Relaxed crystal structures

Na3Au (Cmcm), relaxed in r2SCAN+rVV10:
{"group": "Cmcm", "cell": {"a": 4.543, "b": 10.283, "c": 9.143}, "sites": [["Au", "4c", 0, 0.2426, 0.25], ["Na", "4c", 0, 0.5462, 0.25], ["Na", "8f", 0, 0.1537, 0.5649]]}

K3Au (Cmcm), relaxed in r2SCAN+rVV10:
{"group": "Cmcm", "cell": {"a": 4.719, "b": 14.966, "c": 10.415}, "sites": [["Au", "4c", 0, 0.2401, 0.25], ["K", "4c", 0, 0.5787, 0.25], ["K", "8f", 0, 0.1534, 0.5667]]}

K (Im-3m), relaxed in r2SCAN+rVV10:
{"group": "Im-3m", "cell": {"a": 5.304}, "sites": [["K", "2a", 0, 0, 0]]}

Na3Pt (P63/mmc), relaxed in r2SCAN+rVV10:
{"group": "P6_3/mmc", "cell": {"a": 4.931, "c": 8.825}, "sites": [["Na", "2b", 0, 0, 0.25], ["Na", "4f", "1/3", "2/3", 0.5787], ["Pt", "2c", "1/3", "2/3", 0.25]]}

K2NaAu (Cmcm), relaxed in r2SCAN+rVV10:
{"group": "Cmcm", "cell": {"a": 4.43, "b": 14.186, "c": 10.083}, "sites": [["Au", "4c", 0, 0.2285, 0.25], ["Na", "4c", 0, 0.5869, 0.25], ["K", "8f", 0, 0.1432, 0.5666]]}

Rb3Au (Cmcm), relaxed in r2SCAN+rVV10:
{"group": "Cmcm", "cell": {"a": 4.932, "b": 15.907, "c": 10.938}, "sites": [["Au", "4c", 0, 0.2391, 0.25], ["Rb", "4c", 0, 0.581, 0.25], ["Rb", "8f", 0, 0.1551, 0.5683]]}

K3Hg (Cmcm), relaxed in r2SCAN+rVV10:
{"group": "Cmcm", "cell": {"a": 4.803, "b": 15.203, "c": 11.216}, "sites": [["Hg", "4c", 0, 0.2439, 0.25], ["K", "4c", 0, 0.5703, 0.25], ["K", "8f", 0, 0.148, 0.5629]]}

Ba3Si (Cmcm), relaxed in r2SCAN+rVV10:
{"group": "Cmcm", "cell": {"a": 4.827, "b": 14.885, "c": 10.114}, "sites": [["Si", "4c", 0, 0.246, 0.25], ["Ba", "4c", 0, 0.578, 0.25], ["Ba", "8f", 0, 0.1526, 0.5665]]}

Ba3Si (Cmcm), no spin, relaxed in r2SCAN+rVV10:
{"group": "Cmcm", "cell": {"a": 4.747, "b": 15.476, "c": 10.05}, "sites": [["Si", "4c", 0, 0.2409, 0.25], ["Ba", "4c", 0, 0.5808, 0.25], ["Ba", "8f", 0, 0.156, 0.5656]]}

KBa2Si (Cmcm), relaxed in r2SCAN+rVV10:
{"group": "Cmcm", "cell": {"a": 5.163, "b": 19.008, "c": 8.501}, "sites": [["Si", "4c", 0, 0.3021, 0.25], ["K", "4c", 0, 0.4853, 0.25], ["Ba", "8f", 0, 0.1697, 0.5092]]}

KBa2As (Cmcm), relaxed in r2SCAN+rVV10:
{"group": "Cmcm", "cell": {"a": 4.697, "b": 15.747, "c": 9.563}, "sites": [["As", "4c", 0, 0.2511, 0.25], ["K", "4c", 0, 0.5774, 0.25], ["Ba", "8f", 0, 0.15, 0.5588]]}

K3Au (Pnma), relaxed in r2SCAN+rVV10:
{"group": "Pnma", "cell": {"a": 9.021, "b": 10.569, "c": 7.528}, "sites": [["K", "4c", 0.0404, 0.25, 0.8596], ["K", "8d", 0.1654, 0.0646, 0.3373], ["Au", "4c", 0.8738, 0.25, 0.4537]]}

K3Au (Cmce), relaxed in r2SCAN+rVV10:
{"group": "Cmce", "cell": {"a": 22.571, "b": 8.086, "c": 8.311}, "sites": [["Au", "8d", 0.0643, 0, 0], ["K", "8f", 0, 0.1767, 0.3204], ["K", "16g", 0.1566, 0.2813, 0.1817]]}

K3Au (C2/m), relaxed in r2SCAN+rVV10:
{"group": "C2/m", "cell": {"a": 11.611, "b": 11.581, "c": 11.347, "beta": 104.3}, "sites": [["Au", "8j", 0.282, 0.2499, 0.1327], ["K", "4g", 0, 0.1776, 0], ["K", "4i", 0.324, 0, -0.0001], ["K", "8j", 0.0778, 0.2907, 0.3222], ["K", "4i", 0.2853, 0, 0.3174], ["K", "4i", 0.8669, 0, 0.3183]]}
